Relaxed crystal structures

Dy4PdGa12 (Im-3m), relaxed in r2SCAN:
{"group": "Im-3m", "cell": {"a": 8.551}, "sites": [["Dy", "8c", 0.25, 0.25, 0.25], ["Pd", "2a", 0, 0, 0], ["Ga", "12d", 0.25, 0, 0.5], ["Ga", "12e", 0.2971, 0, 0]]}

PdGa (P213), relaxed in revTPSS:
{"group": "P2_13", "cell": {"a": 4.877}, "sites": [["Pd", "4a", 0.3564, 0.3564, 0.3564], ["Ga", "4a", 0.6563, 0.6563, 0.6563]]}

La3Au8Al3 (C2/m), relaxed in r2SCAN:
{"group": "C2/m", "cell": {"a": 16.871, "b": 4.604, "c": 9.114, "beta": 123.11}, "sites": [["La", "2a", 0, 0, 0], ["La", "4i", 0.2948, 0, 0.2597], ["Au", "4i", 0.1183, 0, 0.8346], ["Au", "4i", 0.1418, 0, 0.4361], ["Au", "4i", 0.3585, 0, 0.963], ["Au", "4i", 0.486, 0, 0.6561], ["Al", "2c", 0, 0, 0.5], ["Al", "4i", 0.3275, 0, 0.6583]]}

La3Au8Al3 (Immm), relaxed in r2SCAN:
{"group": "Immm", "cell": {"a": 4.55, "b": 9.875, "c": 13.216}, "sites": [["La", "2a", 0, 0, 0], ["La", "4i", 0, 0, 0.2956], ["Au", "8l", 0, 0.3596, 0.344], ["Au", "8l", 0, 0.2989, 0.1213], ["Al", "2d", 0.5, 0, 0.5], ["Al", "4h", 0, 0.1999, 0.5]]}

PrIr3B2 (P6/mmm), relaxed in r2SCAN:
{"group": "P6/mmm", "cell": {"a": 5.598, "c": 3.039}, "sites": [["Pr", "1a", 0, 0, 0], ["Ir", "3g", 0.5, 0, 0.5], ["B", "2c", "1/3", "2/3", 0]]}

BaPtGa (P213), relaxed in r2SCAN:
{"group": "P2_13", "cell": {"a": 6.869}, "sites": [["Ba", "4a", 0.0968, 0.0968, 0.0968], ["Pt", "4a", 0.8337, 0.8337, 0.8337], ["Ga", "4a", 0.4012, 0.4012, 0.4012]]}

CsPb12 (I4/mmm), relaxed in r2SCAN:
{"group": "I4/mmm", "cell": {"a": 11.578, "c": 6.593}, "sites": [["Cs", "2a", 0, 0, 0], ["Pb", "8f", 0.25, 0.25, 0.25], ["Pb", "8i", 0.3562, 0, 0], ["Pb", "8j", 0.2742, 0.5, 0]]}

CsPb12 (R-3), relaxed in r2SCAN:
{"group": "R-3", "cell": {"a": 13.025, "c": 8.869}, "sites": [["Cs", "3a", 0, 0, 0], ["Pb", "18f", 0.2452, 0.329, -0.0054], ["Pb", "18f", 0.1449, 0.5294, 0.017]]}
